Relaxed surfaces of Cs2KSbF6 (I4/m)

Miller indices refer to the conventional cell with roughly a = 6.7 Å, c = 9.6 Å. A slab's termination, or an adsorbate's site, needn't be the most stable one. Unless it was free, the lattice is the bulk crystal's, which may come from another functional.

A (110) slab (6 Cs, 18 F, 3 K and 3 Sb atoms), relaxed in r2SCAN+rVV10 with the first 10 atoms held:
30
Lattice="6.6626 0 0 -0.0883 6.662 0 0 0 28.5928" pbc="T T F"
F 3.049 3.089 12.87
Cs 3.331 0 13.043
Cs -0.044 3.331 13.043
F 0.239 0.242 13.217
F 5.053 5.12 15.043
Sb 0 0 15.383
F 5.098 1.544 15.383
K 3.287 3.331 15.383
F 1.476 5.118 15.383
F 1.522 1.542 15.723
F 6.063 6.143 8.308
F 2.84 2.878 8.573
Cs 6.506 3.385 8.674
Cs 3.298 6.55 8.674
K 6.572 6.66 10.724
F 4.634 1.631 10.838
Sb 3.244 3.287 10.768
F 1.569 4.655 10.838
F 1.814 1.838 10.859
F 4.876 4.941 11.309
F 6.394 6.479 17.549
Cs 6.59 3.328 17.663
Cs 3.24 6.633 17.663
F 3.299 3.343 18.059
F 1.822 1.846 19.579
F 4.732 1.867 19.641
F 1.804 4.756 19.641
F 4.702 4.765 19.698
Sb 3.26 3.303 20.045
K 6.553 6.641 20.037
